Relaxed structures from a DFT study of gaseous WMe5; name: pentamethyltungsten

They can include metastable forms and fragments. An ion may have rearranged or come apart. Learned potentials proposed many of the starting structures.

The neutral form of WMe5 (5 C, 15 H and 1 W atoms, doublet), relaxed in ωB97X-D3(BJ):
21
pbc="F F F"
W -0.21 0.168 -0.007
C -1.828 1.484 -0.002
H -1.459 2.525 0.031
H -2.461 1.306 0.887
H -2.446 1.356 -0.909
C -0.68 -1.744 -0.817
H 0.205 -2.29 -1.184
H -1.245 -2.41 -0.145
H -1.303 -1.523 -1.707
C 0.963 0.303 -1.778
H 1.112 1.381 -1.985
H 0.485 -0.165 -2.656
H 1.967 -0.138 -1.661
C 1.554 1.01 0.848
H 1.297 1.465 1.823
H 2.004 1.782 0.2
H 2.324 0.246 1.046
C -0.063 -1.012 1.766
H 0.31 -0.46 2.643
H 0.564 -1.909 1.63
H -1.088 -1.374 1.977

The cation of WMe5 (5 C, 15 H and 1 W atoms, charge +1, singlet), relaxed in ωB97X-D3(BJ):
21
pbc="F F F"
W 0.04 -0.085 -0.196
C 0.245 -1.489 1.335
H 1.303 -1.773 1.44
H -0.162 -1.201 2.314
H -0.307 -2.371 0.956
C -1.976 -0.279 0.308
H -2.519 0.104 -0.575
H -2.217 -1.349 0.415
H -2.308 0.267 1.202
C -0.489 1.932 -0.281
H -1.446 2.035 -0.816
H 0.3 2.391 -0.906
H -0.542 2.463 0.68
C 0.48 -0.855 -2.046
H -0.44 -0.962 -2.652
H 0.954 -1.849 -1.946
H 1.179 -0.183 -2.58
C 1.724 0.718 0.739
H 2.486 -0.073 0.601
H 1.63 0.945 1.81
H 2.065 1.613 0.197

The anion of WMe5 (5 C, 15 H and 1 W atoms, charge -1, triplet), relaxed in ωB97X-D3(BJ):
21
pbc="F F F"
W 0 0 0
C -1.648 1.358 -0.075
H -1.185 2.257 0.389
H -2.521 1.089 0.547
H -1.982 1.653 -1.086
C -0.22 -1.989 -0.749
H 0.387 -2.238 -1.64
H -0.137 -2.797 0
H -1.282 -1.96 -1.078
C 0.667 0.697 -2.047
H 0.793 1.8 -2.105
H -0.056 0.428 -2.848
H 1.642 0.259 -2.353
C 1.868 0.632 0.822
H 1.861 0.875 1.901
H 2.398 1.424 0.261
H 2.462 -0.301 0.705
C -0.667 -0.698 2.048
H -0.795 0.141 2.767
H 0.056 -1.399 2.519
H -1.642 -1.232 2.023
